Relaxed structures: amorphous SiO2/HfO2 with an oxide layer of 75% Ba and 25% Pr

Each slab has the added oxide between SiO2 below and HfO2 above. Learned potentials melted, quenched and relaxed it. DFT then relaxed only its middle, for up to 12 steps.

A slab (Ba6Hf24O105Pr2Si24), relaxed in r2SCAN:
161
Lattice="10.5 0 0 0 10.5 0 0 0 30" pbc="T T F"
O 4.412 6.795 5.43
O 7.144 5.593 5.531
O 6.762 8.245 5.57
O 9.366 8.758 5.578
O 7.743 0.365 5.764
O 1.712 7.989 5.76
Si 6.051 6.814 5.945
O 9.973 4.476 6.013
O 1.966 5.513 5.966
Si 2.872 6.86 6.151
Si 7.913 9.271 6.159
O 7.751 3.126 6.309
Si 8.308 4.665 6.335
O 5.55 1.588 6.44
Si 0.274 8.526 6.398
Si 7.18 1.645 6.639
Si 0.908 4.649 6.872
O 0.64 10.018 6.889
O 3.124 0.401 6.991
O 1.903 3.441 7.395
Si 4.538 0.977 7.558
O 5.881 6.712 7.557
O 10.245 7.582 7.598
O 8.402 5.485 7.732
O 3.268 7.054 7.729
O 7.734 9.245 7.808
Si 1.796 0.036 7.861
O 4.245 4.676 7.933
O 7.498 1.3 8.217
O 0.429 5.288 8.305
Si 4.544 6.226 8.315
Si 3.195 3.532 8.407
Si 9.655 6.299 8.383
O 5.365 10.351 8.408
O 4.045 2.17 8.516
O 1.057 1.199 8.755
Si 6.973 10.341 8.766
O 2.264 9.379 8.906
O 9.071 7.076 9.686
O 2.427 3.394 9.878
O 4.54 6.411 9.892
Si 1.526 2.007 10.094
O 7.572 9.69 10.148
Si 8.126 8.132 10.509
Si 2.159 9.698 10.538
O 0.186 2.449 10.837
O 6.798 7.305 10.808
O 2.39 0.823 10.862
O 0.653 9.355 11.008
Si 5.575 6.331 11.135
O 5.996 4.805 11.296
O 8.291 3.317 11.516
O 3.211 8.89 11.454
O 8.899 8.33 11.912
Si 9.846 3.209 12.015
Si 6.818 3.692 12.243
O 5.981 2.343 12.325
O 4.78 7.023 12.391
Si 10.468 8.742 12.357
O 0.008 4.589 12.451
Si 4.344 8.622 12.616
O 5.445 9.75 12.605
O 0.74 7.458 12.904
Ba 2.339 5.495 13.212
O 9.963 2.147 13.278
Ba 7.715 0.323 13.357
O 7.13 4.49 13.598
O 10.213 9.738 13.555
Ba 4.179 1.34 13.748
Ba 8.963 6.181 13.781
O 3.554 8.617 14.079
Si 0.008 2.467 14.803
O 1.586 2.896 14.967
O 6.235 1.326 15.13
O 9.576 3.663 15.377
O 0.808 6.038 15.497
Ba 0.915 8.627 15.464
O 10.235 1.088 15.578
Si 4.274 8.408 15.609
O 5.809 8.78 15.611
O 4.111 4.147 15.883
O 3.9 6.808 15.851
Ba 6.84 3.73 16.016
O 8.724 6.062 16.485
O 3.419 1.319 16.561
O 3.297 9.3 16.56
Hf 10.366 5.015 16.718
Hf 2.56 3.032 16.827
Si 4.131 5.509 16.788
O 8.271 9.722 17.013
Pr 6.03 0.374 17.127
Hf 9.484 0.659 17.383
O 7.989 1.962 17.552
O 0.584 3.02 17.631
O 2.791 5.154 17.67
O 5.471 5.684 17.699
Pr 7.562 7.646 17.893
O 0.694 10.023 17.905
Hf 2.706 0.1 18.168
O 5.613 8.833 18.317
O 5.717 2.493 18.384
O 0.399 5.664 18.58
O 2.626 2.179 18.828
O 7.784 5.674 19.214
O 2.613 8.891 19.207
O 9.477 1.085 19.408
O 9.472 7.875 19.416
O 4.248 0.305 19.479
Hf 7.75 2.306 19.556
Hf 2.399 5.608 19.632
Hf 0.568 2.369 19.711
Hf 5.706 5.572 19.829
O 3.991 6.816 19.805
Hf 0.599 9.02 19.823
O 9.352 3.658 19.913
Hf 4.631 2.297 19.952
O 4.01 4.272 19.958
Hf 9.571 5.774 20.04
Hf 4.651 8.742 19.953
O 1.329 0.459 20.36
O 6.698 0.841 20.357
O 6.365 7.459 20.42
O 6.507 3.756 20.462
O 1.404 4.056 20.466
O 1.28 7.199 20.464
O 0.05 2.189 22.008
O 5.296 2.19 22.032
O 0.048 5.688 22.008
O 5.295 5.689 22.03
O 0.048 9.188 22.008
O 5.295 9.189 22.032
O 2.578 2.182 22.217
O 7.823 2.191 22.215
O 2.577 5.684 22.214
O 7.822 5.689 22.216
O 2.578 9.184 22.217
O 7.82 9.19 22.218
Hf 1.463 0.433 22.496
Hf 6.708 0.44 22.513
Hf 1.463 3.933 22.493
Hf 6.708 3.939 22.514
Hf 1.462 7.434 22.493
Hf 6.708 7.438 22.513
Hf 4.043 2.183 23.615
Hf 9.3 2.188 23.595
Hf 4.042 5.683 23.613
Hf 9.3 5.687 23.595
Hf 4.043 9.183 23.615
Hf 9.299 9.188 23.595
O 0.091 0.438 23.963
O 2.895 0.433 24.036
O 5.338 0.437 23.987
O 8.152 0.441 24.03
O 0.094 3.935 23.963
O 2.895 3.933 24.03
O 5.338 3.937 23.989
O 8.153 3.94 24.031
O 0.092 7.439 23.962
O 2.895 7.433 24.031
O 5.338 7.435 23.988
O 8.153 7.438 24.03

A slab (Ba6Hf24O105Pr2Si24), relaxed in r2SCAN:
161
Lattice="10.5 0 0 0 10.5 0 0 0 30" pbc="T T F"
O 4.008 6.889 5.437
O 0.987 2.714 5.575
O 1.86 5.415 5.563
O 1.375 8.033 5.621
O 0.278 0.039 5.768
O 5.607 4.732 5.807
O 6.736 7.254 5.822
Si 2.464 6.873 6.034
O 9.162 8.438 5.975
Si 5.41 6.345 6.131
O 5.872 1.86 6.158
Si 0.933 4.253 6.197
O 9.908 4.815 6.302
Si 0.179 8.973 6.274
Si 1.073 1.298 6.427
O 6.916 9.828 6.42
O 2.594 0.757 6.648
Si 6.163 3.413 6.624
O 7.766 3.491 6.643
Si 7.649 8.38 6.613
Si 6.219 0.589 7.155
Si 8.824 4.387 7.443
O 1.383 4.031 7.726
O 5.21 6.527 7.73
O 2.664 7.051 7.654
O 4.829 0.07 7.851
O 0.377 8.959 7.872
O 0.527 1.597 7.957
Si 3.307 0.58 8.103
O 5.564 3.476 8.125
O 8.032 5.595 8.123
O 7.77 8.082 8.223
O 7.292 1.156 8.267
Si 3.836 6.4 8.581
O 3.392 2.081 8.725
Si 0.557 3.048 8.705
O 9.531 3.603 8.683
O 3.46 4.846 8.703
Si 4.21 3.451 8.989
O 2.446 10.055 9.065
Si 7.904 6.822 9.186
Si 1.03 9.363 9.289
Si 7.502 0.79 9.853
O 4.046 7.14 9.969
O 9.19 6.915 10.118
O 0.265 10.478 10.131
O 1.113 2.962 10.207
O 0.853 5.492 10.204
O 6.643 6.531 10.185
O 1.129 8.05 10.195
O 8.226 9.879 10.281
O 8.765 1.662 10.516
O 4.601 3.523 10.587
O 6.237 1.048 10.826
Si 0.186 6.863 10.765
Si 9.474 0.22 11.014
Si 5.283 6.937 11.002
Si 1.049 4.239 11.233
Ba 7.69 4.004 11.41
O 5.382 8.338 11.739
Si 4.104 4.234 12.011
O 2.485 4.448 11.962
O 4.876 5.71 11.969
O 10.314 4.165 12.24
O 0.167 6.884 12.344
O 9.746 0.044 12.548
Si 6.335 0.907 12.511
O 4.853 0.211 12.958
O 7.077 9.959 12.959
O 6.961 2.205 13.117
Si 5.624 9.215 13.082
O 7.932 5.681 13.321
O 4.494 3.522 13.351
Ba 2.207 7.782 13.748
Hf 9.766 5.459 13.818
Si 0.134 0.397 13.914
O 1.528 10.089 13.873
O 0.466 1.964 14.037
O 5.215 8.294 14.299
Ba 2.956 1.723 14.579
Ba 6.664 4.093 15.135
O 0.108 6.769 15.075
O 9.712 0.048 15.214
O 9.278 4.196 15.216
Ba 8.787 8.401 15.936
O 3.196 7.475 16.123
Pr 9.866 2.274 16.225
Hf 5.072 7.832 16.289
O 1.672 2.512 16.597
O 6.321 6.315 16.633
O 6.154 9.472 16.686
O 7.57 2.545 17.083
Ba 1.481 5.981 17.278
O 0.422 8.309 18.125
O 3.079 4.147 18.335
O 0.112 3.908 18.353
O 2.734 0.789 18.535
O 0.097 0.966 18.488
O 5.011 7.824 18.457
O 5.364 0.946 18.572
Hf 1.768 2.661 18.551
O 7.634 8.014 18.605
O 5.788 4.263 18.684
Hf 6.573 6.178 18.684
Hf 6.375 9.62 18.658
Hf 6.756 2.435 18.823
Hf 1.331 9.869 18.895
O 7.893 0.297 19.24
O 8.363 5.59 19.285
Pr 9.484 7.719 19.917
Hf 4.13 4.306 20.032
Hf 4.077 0.887 20.148
O 8.319 2.774 20.055
Hf 9.73 4.32 20.071
O 3.069 6.084 20.103
O 2.857 9.36 20.136
Hf 9.478 1.081 20.175
O 3.011 2.6 20.337
Hf 4.041 7.729 20.262
O 5.64 6.213 20.546
O 0.147 9.785 20.543
O 5.5 2.508 20.633
O 0.351 2.579 20.622
O 0.257 5.968 20.611
O 5.467 9.566 20.553
O 4.353 0.835 22.274
O 9.603 0.838 22.263
O 4.353 4.334 22.274
O 9.607 4.34 22.26
O 4.349 7.842 22.275
O 9.603 7.849 22.26
O 1.635 0.839 22.466
O 6.881 0.836 22.468
O 1.635 4.337 22.462
O 6.881 4.339 22.46
O 1.632 7.841 22.467
O 6.879 7.839 22.461
Hf 0.52 2.587 22.745
Hf 0.522 6.088 22.743
Hf 0.518 9.591 22.748
Hf 5.767 2.587 22.754
Hf 5.766 6.088 22.755
Hf 5.764 9.588 22.757
Hf 8.357 4.339 23.845
Hf 8.356 7.84 23.846
Hf 3.104 0.836 23.86
Hf 8.358 0.837 23.851
Hf 3.103 4.334 23.858
Hf 3.102 7.838 23.861
O 4.401 2.584 24.23
O 9.651 2.59 24.216
O 4.401 6.087 24.23
O 9.654 6.091 24.213
O 4.4 9.587 24.236
O 9.652 9.591 24.223
O 1.956 2.588 24.281
O 7.211 2.592 24.276
O 1.959 6.085 24.276
O 7.213 6.09 24.274
O 1.957 9.589 24.281
O 7.21 9.586 24.279

A slab (Ba6Hf24O105Pr2Si24), relaxed in r2SCAN:
161
Lattice="10.5 0 0 0 10.5 0 0 0 30" pbc="T T F"
O 7.545 0.778 5.393
O 10.329 0.141 5.509
O 1.851 8.677 5.621
O 4.796 1.503 5.737
O 2.401 5.958 5.838
O 2.276 0.732 5.887
O 6.737 3.185 5.905
Si 8.825 0.057 6.121
Si 6.364 1.635 6.15
O 4.416 7.71 6.122
O 8.548 8.969 6.116
Si 1.202 10.078 6.214
O 6.147 5.694 6.316
Si 2.773 7.508 6.274
O 2.776 3.269 6.397
Si 3.366 1.736 6.503
Si 2.027 4.667 6.806
O 0.393 4.509 6.853
Si 6.69 4.343 7.017
O 9.346 6.672 7.057
Si 5.548 6.995 7.078
Si 8.456 7.984 7.382
O 8.212 4.478 7.56
O 6.854 7.806 7.59
O 8.913 0.657 7.653
O 6.475 1.238 7.732
Si 9.656 5.201 7.668
O 0.888 9.844 7.804
O 2.497 7.604 7.874
O 3.584 1.217 8.019
O 5.593 3.934 8.159
O 2.55 5.073 8.294
O 4.798 6.534 8.438
Si 7.773 1.135 8.715
O 9.142 8.653 8.686
Si 3.217 6.475 8.784
Si 0.05 9.358 9.107
O 10.115 5.268 9.216
O 8.186 2.542 9.343
Si 3.823 1.012 9.592
Si 5.343 3.66 9.767
O 7.529 0.109 9.918
O 10.481 0.245 10.03
O 4.968 2.099 10.04
O 0.198 2.882 10.043
O 0.691 8.339 10.141
O 4.254 10.042 10.126
O 2.404 1.36 10.231
O 2.709 6.798 10.286
O 4.212 4.576 10.445
Si 0.849 1.522 10.605
Si 0.135 4.514 10.607
O 6.651 4.008 10.701
O 6.128 8.137 10.677
Si 8.008 3.119 10.828
O 1.725 4.419 11.048
Si 1.325 7.201 11.066
Si 5.125 9.194 11.251
O 9.118 4.163 11.401
O 0.15 6.13 11.379
Ba 8.127 7.131 11.478
Si 7.566 0.194 11.55
Si 3.171 4.554 11.713
O 7.827 1.841 11.863
O 5.99 10.443 12.013
O 0.918 1.581 12.247
O 8.539 9.688 12.283
O 4.21 8.533 12.433
O 1.766 7.806 12.514
O 3.297 3.157 12.561
O 3.521 5.842 12.65
Si 3.258 7.397 13.128
Si 1.912 2.492 13.329
Pr 5.039 1.52 13.758
O 1.018 3.644 13.886
Ba 0.327 10.001 14.015
Ba 9.033 3.329 14.086
O 2.623 1.358 14.239
O 3.255 7.491 14.716
O 6.124 3.111 14.816
O 5.286 0.058 15.304
O 9.648 1.383 15.484
O 8.206 5.184 15.481
O 5.914 6.757 15.947
O 1.091 9.425 16.228
O 9.419 7.723 16.326
Hf 4.193 7.141 16.507
Ba 6.986 9.247 16.451
Pr 6.295 4.356 16.643
Ba 3.178 0.353 16.824
Hf 9.347 5.782 16.845
O 10.44 4.103 16.965
Hf 9.834 2.082 17.268
Hf 10.399 8.88 17.646
O 4.131 5.555 17.692
O 4.638 8.623 17.7
O 8.089 3.012 17.836
O 9.104 0.098 17.927
O 1.193 1.778 18.028
O 8.036 5.713 18.32
O 0.668 7.202 18.674
O 5.23 3.525 18.827
O 1.506 9.705 18.787
O 4.958 0.398 18.972
Ba 1.471 4.361 19.07
O 8.649 8.41 19.185
Hf 4.854 5.494 19.648
O 9.795 1.968 19.778
Hf 8.267 3.419 19.83
O 6.134 7.186 19.796
O 3.503 7.275 19.793
Hf 4.919 8.98 19.76
Hf 8.432 0.084 19.875
Hf 1.26 0.952 19.861
Hf 8.077 6.734 20.048
O 2.932 1.942 20.126
Hf 4.958 2.031 20.07
Hf 1.798 8.162 20.061
O 7.103 1.772 20.182
O 9.655 4.907 20.374
O 6.771 4.801 20.504
O 6.692 9.723 20.521
O 3.366 4.719 20.57
O 3.12 9.722 20.568
O 10.264 10.021 20.569
O 1.4 3.247 22.123
O 4.902 3.247 22.12
O 8.404 3.249 22.118
O 1.393 8.498 22.115
O 4.902 8.497 22.115
O 8.413 8.499 22.115
O 1.401 0.526 22.309
O 4.902 0.522 22.311
O 8.404 0.525 22.306
O 1.399 5.773 22.311
O 4.9 5.772 22.312
O 8.401 5.775 22.307
Hf 3.148 4.658 22.605
Hf 6.651 4.659 22.602
Hf 10.149 4.656 22.603
Hf 3.149 9.911 22.598
Hf 6.654 9.91 22.597
Hf 10.152 9.906 22.6
Hf 1.401 1.992 23.705
Hf 4.902 1.994 23.702
Hf 8.404 1.992 23.7
Hf 1.398 7.245 23.699
Hf 4.901 7.245 23.699
Hf 8.403 7.245 23.698
O 3.151 0.846 24.126
O 6.653 0.845 24.125
O 10.151 0.841 24.128
O 3.151 3.287 24.078
O 6.653 3.287 24.073
O 10.147 3.284 24.076
O 3.149 6.098 24.127
O 6.651 6.097 24.125
O 10.148 6.093 24.127
O 3.147 8.538 24.067
O 6.654 8.537 24.067
O 10.152 8.536 24.078

A slab (Ba6Hf24O105Pr2Si24), relaxed in r2SCAN:
161
Lattice="10.5 0 0 0 10.5 0 0 0 30" pbc="T T F"
O 3.939 5.173 5.439
O 6.318 6.711 5.416
O 8.316 8.392 5.595
O 9.181 1.003 5.736
O 1.421 1.264 5.67
O 1.202 4.577 5.734
O 3.978 0.631 5.871
O 8.992 4.563 5.933
O 10.44 6.802 5.942
O 5.67 9.144 5.903
O 0.269 9.429 5.871
O 6.534 1.057 6.095
Si 5.37 5.598 6.108
Si 6.825 8.054 6.177
Si 0.126 0.5 6.253
O 6.305 4.277 6.264
Si 2.709 4.539 6.327
Si 9.786 8.22 6.301
Si 10.389 5.257 6.415
Si 5.329 0.082 6.545
Si 2.78 1.459 6.539
O 3.137 3.019 6.624
Si 7.97 1.132 6.817
Si 7.769 4.099 6.922
O 8.038 2.604 7.453
O 4.993 6.322 7.508
O 2.613 5.385 7.711
O 7.034 8.044 7.806
O 0.086 0.824 7.866
O 9.595 8.329 7.916
O 8.042 10.459 7.929
O 2.591 0.856 8.04
O 10.423 5.112 8.05
O 5.168 0.045 8.168
O 7.86 4.992 8.272
Si 8.206 8.943 8.495
Si 3.793 6.082 8.551
Si 1.27 0.757 8.967
Si 9.235 4.966 9.142
O 3.296 7.42 9.303
O 4.426 5.056 9.635
O 1.291 9.816 9.73
Si 5.223 0.221 9.834
O 1.108 1.931 10.021
O 9.341 6.305 10.051
O 8.235 8.745 10.082
O 9.304 3.75 10.183
O 6.756 0.496 10.288
O 4.252 1.389 10.499
O 4.766 9.251 10.49
Si 3.772 8.008 10.745
O 9.532 0.853 10.924
Si 9.033 7.616 10.912
Si 4.837 5.16 11.19
Si 1.112 9.327 11.256
Si 7.974 0.773 11.387
O 10.448 8.214 11.446
O 6.411 5.292 11.502
Si 0.663 1.611 11.573
O 4.211 6.664 11.623
O 2.49 8.51 11.633
Si 8.908 3.386 11.719
O 7.658 2.375 11.803
Si 3.769 2.204 11.903
O 4.202 3.84 11.88
O 2.163 2.258 12.155
O 8.161 7.207 12.195
O 1.005 0.095 12.252
O 10.265 2.747 12.43
O 8.682 4.719 12.61
Si 7.429 5.802 12.687
O 7.744 10.383 12.704
Ba 1.547 6.168 13.021
O 4.437 1.459 13.15
O 6.875 6.066 14.116
Pr 6.374 0.915 14.264
O 0.924 8.148 14.449
Ba 8.692 8.464 14.722
Ba 2.783 10.084 14.755
O 7.646 2.586 14.89
Pr 9.873 2.373 15.039
O 1.867 5.645 15.263
O 5.457 9.716 15.502
O 9.485 0.216 15.775
O 3.598 7.615 15.791
Ba 7.163 4.677 16.251
Hf 1.258 7.448 16.31
O 1.252 1.614 16.464
Hf 3.415 5.548 16.599
O 9.573 3.753 16.705
O 9.908 7.124 16.772
O 7.312 7.777 16.807
Hf 5.312 8.143 16.777
O 3.501 3.606 16.941
O 1.645 9.364 17.144
O 5.216 6.093 17.267
Hf 10.438 0.194 17.521
O 2.21 6.361 17.838
Hf 2.27 2.45 17.951
Hf 8.547 7.34 18.366
O 4.582 8.964 18.448
O 9.182 1.636 18.505
O 9.6 9.16 18.535
O 3.819 1.287 18.555
O 8.428 5.342 18.577
Hf 9.626 3.699 18.687
O 1.078 3.748 18.9
O 1.305 0.755 18.998
Hf 2.811 9.9 18.992
O 6.545 2.599 19.462
O 6.948 7.72 19.566
O 1.778 8.542 19.949
Ba 6.119 5.169 20.062
Hf 8.107 1.498 20.25
Hf 4.956 1.693 20.224
Ba 1.91 5.828 20.321
O 6.509 0.159 20.381
Hf 5.508 8.755 20.377
Hf 10.422 8.91 20.411
O 9.611 7.166 20.457
O 8.987 3.296 20.659
O 3.938 10.329 20.738
O 4.098 3.389 20.78
O 4.338 7.144 20.822
O 9.32 0.013 20.894
O 0.196 1.731 22.472
O 5.446 1.732 22.474
O 0.197 5.241 22.469
O 5.447 5.237 22.473
O 0.198 8.739 22.471
O 5.447 8.738 22.473
O 2.919 1.741 22.667
O 8.168 1.742 22.667
O 2.919 5.241 22.668
O 8.168 5.241 22.666
O 2.919 8.74 22.666
O 8.17 8.739 22.667
Hf 4.033 3.491 22.96
Hf 9.282 3.492 22.956
Hf 4.034 6.992 22.957
Hf 9.285 6.991 22.954
Hf 4.035 10.491 22.956
Hf 9.285 10.491 22.954
Hf 1.448 1.738 24.056
Hf 6.699 1.738 24.058
Hf 1.448 5.24 24.055
Hf 6.699 5.24 24.058
Hf 1.448 8.739 24.056
Hf 6.7 8.739 24.057
O 0.156 3.492 24.425
O 5.406 3.49 24.431
O 0.155 6.992 24.428
O 5.406 6.994 24.429
O 0.155 10.491 24.428
O 5.406 10.491 24.429
O 2.596 3.49 24.483
O 7.847 3.492 24.483
O 2.596 6.99 24.481
O 7.848 6.989 24.482
O 2.596 10.49 24.48
O 7.847 10.49 24.48

A slab (Ba6Hf24O105Pr2Si24), relaxed in r2SCAN:
161
Lattice="10.5 0 0 0 10.5 0 0 0 30" pbc="T T F"
O 1.486 5.811 5.42
O 1.448 0.438 5.713
O 2.027 2.975 5.675
O 0.643 8.482 5.776
O 9.312 0.175 6.094
O 3.98 1.221 6.091
Si 1.259 4.335 6.133
O 10.128 4.132 6.172
O 6.756 0.891 6.256
Si 1.515 7.2 6.329
O 5.111 9.277 6.337
Si 0.287 9.986 6.335
Si 2.407 1.551 6.409
O 3.102 7.544 6.542
Si 5.26 0.381 6.662
Si 8.188 0.898 7.068
Si 4.492 8.036 7.22
O 7.865 5.227 7.349
O 8.543 2.497 7.395
Si 9.067 4.085 7.428
O 5.612 6.841 7.416
O 1.867 4.511 7.636
O 0.76 6.857 7.735
O 2.063 1.444 8.039
O 0.387 9.993 7.958
Si 6.961 6.324 8.214
O 5.217 0.581 8.262
O 8.077 10.421 8.414
Si 0.943 5.465 8.556
O 7.754 7.709 8.647
O 10.018 4.666 8.679
O 4.125 8.691 8.677
Si 0.948 0.635 8.96
Si 7.474 9.21 9.319
Si 4.861 9.972 9.37
O 10.491 1.83 9.531
O 6.452 5.505 9.518
O 1.54 5.615 10.024
O 1.599 10.392 10.24
O 4.066 6.188 10.265
O 7.919 2.277 10.384
O 3.985 0.131 10.52
Si 5.277 5.15 10.618
O 4.81 3.595 10.685
O 8.252 9.394 10.713
Si 9.449 2.241 10.755
O 2.121 7.987 10.9
Si 2.617 6.419 10.995
Si 2.685 9.51 11.209
O 9.966 3.713 11.373
Pr 6.04 1.751 11.548
O 9.732 1.003 11.811
Ba 2.295 2.953 11.804
O 4.154 8.736 12.041
O 5.867 5.542 12.095
Si 8.873 10.108 12.057
O 2.603 5.601 12.372
Si 9.702 4.78 12.627
O 10.266 6.334 12.599
O 9.955 9.026 12.587
O 2.438 10.271 12.702
O 8.172 4.881 13.052
O 7.714 10.428 13.092
O 4.971 0.496 13.294
O 6.188 3.135 13.286
Si 6.558 4.706 13.332
Si 3.947 9.781 13.267
Si 10.221 7.721 13.499
O 0.076 3.989 13.745
O 3 2.647 14.254
O 1.04 8.125 14.418
O 9.09 7.615 14.649
O 6.028 5.34 14.713
O 3.939 9.035 14.728
Ba 3.347 5.387 14.783
Ba 6.566 8.065 14.889
O 8.586 2.638 15.197
Si 10.002 3.371 15.164
Ba 9.373 0.183 15.395
Ba 5.547 1.674 15.423
O 0.621 2.177 15.43
Si 2.255 2.235 15.62
Hf 2.199 9.005 15.82
O 2.699 0.741 16.201
O 10.014 4.612 16.178
O 7.196 10.423 16.47
O 2.584 3.503 16.598
O 2.251 7.185 16.574
Pr 10.016 6.782 16.663
O 7.48 6.83 16.869
O 0.941 9.597 17.228
Ba 7.558 3.983 17.334
O 6.108 1.827 18.131
O 8.813 1.742 18.272
O 1.001 2.056 18.338
O 3.346 8.995 18.309
O 8.871 8.961 18.336
O 1.122 5.444 18.394
O 3.715 5.447 18.386
O 6.188 8.988 18.434
Hf 7.356 0.276 18.478
Hf 2.211 0.354 18.5
O 3.515 1.965 18.53
O 8.925 5.787 18.527
Hf 2.241 3.689 18.636
Hf 2.453 7.061 18.612
Hf 7.532 7.445 18.721
O 0.754 7.481 19.685
Hf 10.039 1.98 19.835
O 6.014 3.832 19.801
O 0.769 0.144 19.921
Hf 4.98 2.033 19.881
O 5.988 7.012 19.939
Hf 4.784 9.057 19.902
Hf 4.86 5.386 20.044
Hf 10.201 5.493 19.972
Hf 10.017 9.072 19.995
O 5.989 0.265 20.151
O 0.778 3.709 20.189
O 3.452 0.159 20.333
O 8.712 0.238 20.391
O 3.472 3.741 20.411
O 8.89 3.746 20.371
O 3.485 7.26 20.395
O 8.766 7.337 20.479
O 4.645 1.995 22.067
O 9.892 2.004 22.055
O 4.649 5.497 22.065
O 9.894 5.502 22.059
O 4.649 8.989 22.07
O 9.896 8.998 22.06
O 2.118 1.99 22.251
O 7.364 2.005 22.259
O 2.119 5.489 22.253
O 7.367 5.506 22.264
O 2.123 8.988 22.258
O 7.367 9.001 22.262
Hf 3.235 0.241 22.549
Hf 8.48 0.254 22.542
Hf 3.235 3.741 22.544
Hf 8.48 3.754 22.544
Hf 3.237 7.238 22.548
Hf 8.482 7.253 22.548
Hf 0.645 1.992 23.639
Hf 0.646 5.49 23.642
Hf 0.647 8.99 23.644
Hf 5.896 1.999 23.653
Hf 5.896 5.5 23.655
Hf 5.898 8.997 23.657
O 4.599 0.247 24.028
O 9.849 0.253 24.013
O 4.602 3.749 24.022
O 9.852 3.749 24.015
O 4.599 7.241 24.03
O 9.85 7.248 24.021
O 1.79 0.24 24.067
O 7.042 0.251 24.072
O 1.794 3.738 24.066
O 7.045 3.751 24.075
O 1.791 7.237 24.067
O 7.044 7.253 24.081

A slab (Ba6Hf24O105Pr2Si24), relaxed in r2SCAN:
161
Lattice="10.5 0 0 0 10.5 0 0 0 30" pbc="T T F"
O 1.109 0.936 5.433
O 3.78 10.468 5.354
O 9.047 0.356 5.644
O 6.567 9.819 5.613
O 8.426 7.992 5.771
Si 2.573 0.771 6.114
Si 8.095 9.594 6.145
Si 10.237 1.318 6.268
O 10.096 2.97 6.278
O 6.473 6.124 6.27
Si 5.128 10.182 6.278
O 3.135 2.263 6.452
O 8.878 5.301 6.517
Si 7.968 6.648 6.627
O 5.051 3.951 6.798
O 5.435 1.147 6.96
Si 4.541 2.48 7.248
Si 9.962 4.317 7.24
O 4.681 8.892 7.164
Si 5.628 5.337 7.421
O 0.673 5.413 7.52
O 2.347 10.496 7.549
O 10.433 0.871 7.823
O 8.275 9.634 7.758
O 2.32 7.533 7.938
O 4.578 6.407 8.028
O 7.896 7.128 8.196
Si 3.906 7.888 8.177
Si 0.96 6.769 8.414
O 10.276 7.886 8.401
O 6.603 4.826 8.619
Si 1.273 0.52 8.654
O 9.624 3.639 8.687
Si 8.754 8.41 8.71
O 4.354 2.448 8.855
O 1.994 1.586 9.595
O 1.538 6.094 9.721
O 0.915 9.777 9.749
O 4.242 8.303 9.757
O 6.586 9.591 9.795
Si 3.446 2.163 10.17
Si 6.438 5.367 10.171
Si 9.262 3.886 10.344
O 8.947 8.637 10.286
O 6.475 6.97 10.498
Si 5.766 8.456 10.493
O 7.887 4.826 10.709
Si 10.427 8.994 10.809
O 2.97 3.536 10.882
O 9.023 2.498 11.009
O 5.104 4.925 10.998
O 4.246 1.191 11.139
O 10.318 4.974 11.223
Si 1.075 6.035 11.222
Ba 7.312 0.812 11.493
O 0.566 7.625 11.482
Si 3.689 4.595 11.87
Ba 2.98 9.725 11.949
O 10.082 10.06 11.926
O 2.436 5.758 12.056
O 5.577 8.836 12.128
Ba 8.311 6.282 13.003
O 1.46 0.834 13.285
O 4.011 4.186 13.344
Si 0.089 0.065 13.384
Si 5.646 8.867 13.844
O 9.276 0.659 14.083
O 0.466 9.162 14.153
O 6.124 7.398 14.318
O 4.21 9.41 14.304
O 7.182 4.391 14.399
O 6.801 9.934 14.361
O 10.151 6.701 14.732
Ba 4.756 2.73 15.131
O 9.67 3.492 15.304
Si 0.063 8.111 15.375
Si 8.034 3.53 15.471
Ba 2.246 0.011 15.648
O 7.359 2.048 15.589
Hf 8.196 0.152 15.682
Ba 1.788 5.354 15.655
O 1.546 2.504 15.851
Pr 6.222 6.012 16.227
O 1.424 8.076 16.25
O 9.284 8.841 16.151
Si 0.081 2.667 16.418
O 4.263 4.804 16.461
O 9.702 1.31 16.741
O 7.862 4.467 16.787
O 0.078 3.523 17.854
O 7.752 10.142 17.862
O 7.706 6.682 18.09
O 2.434 6.205 18.151
Pr 3.552 8.298 18.183
O 5.014 10.318 18.18
O 2.422 10.42 18.226
O 2.671 3.037 18.335
O 5.12 6.498 18.267
O 10.225 6.556 18.255
O 5.221 2.945 18.361
Hf 8.915 4.921 18.543
Hf 9.063 8.3 18.523
O 10.243 9.976 18.538
Hf 3.837 4.747 18.579
O 8.192 2.963 18.714
Hf 8.953 1.134 18.756
Hf 3.762 1.386 18.851
Hf 6.271 10.023 19.746
Hf 1.217 3.155 19.831
Hf 1.121 6.497 19.786
Hf 6.379 6.671 19.835
Hf 6.517 3.054 19.891
O 2.161 8.294 19.912
O 7.557 8.425 19.882
Hf 1.204 10.103 19.875
O 7.518 4.944 19.998
O 7.485 1.109 20.124
O 10.301 1.432 20.216
O 10.254 4.749 20.205
O 2.324 4.789 20.167
O 5.017 8.335 20.232
O 2.309 1.379 20.271
O 5.048 4.798 20.267
O 10.173 8.163 20.277
O 5.033 1.287 20.372
O 0.897 3.054 21.948
O 0.901 6.55 21.947
O 0.9 10.051 21.948
O 6.15 3.054 21.954
O 6.15 6.555 21.955
O 6.153 10.051 21.953
O 8.871 3.055 22.142
O 3.623 6.557 22.149
O 8.873 6.558 22.142
O 8.875 10.055 22.142
O 3.625 3.057 22.151
O 3.622 10.058 22.15
Hf 4.739 1.307 22.442
Hf 9.988 1.307 22.43
Hf 4.739 4.808 22.439
Hf 9.987 4.806 22.428
Hf 4.737 8.309 22.441
Hf 9.989 8.306 22.429
Hf 2.152 3.055 23.535
Hf 7.405 3.053 23.536
Hf 2.151 6.554 23.535
Hf 7.406 6.556 23.536
Hf 2.15 10.055 23.536
Hf 7.407 10.052 23.536
O 0.859 1.305 23.904
O 6.113 1.305 23.911
O 0.858 4.806 23.903
O 6.111 4.808 23.911
O 0.857 8.306 23.904
O 6.111 8.31 23.911
O 3.298 1.306 23.965
O 8.554 1.304 23.958
O 3.299 4.806 23.963
O 8.552 4.806 23.955
O 3.297 8.306 23.964
O 8.554 8.304 23.959
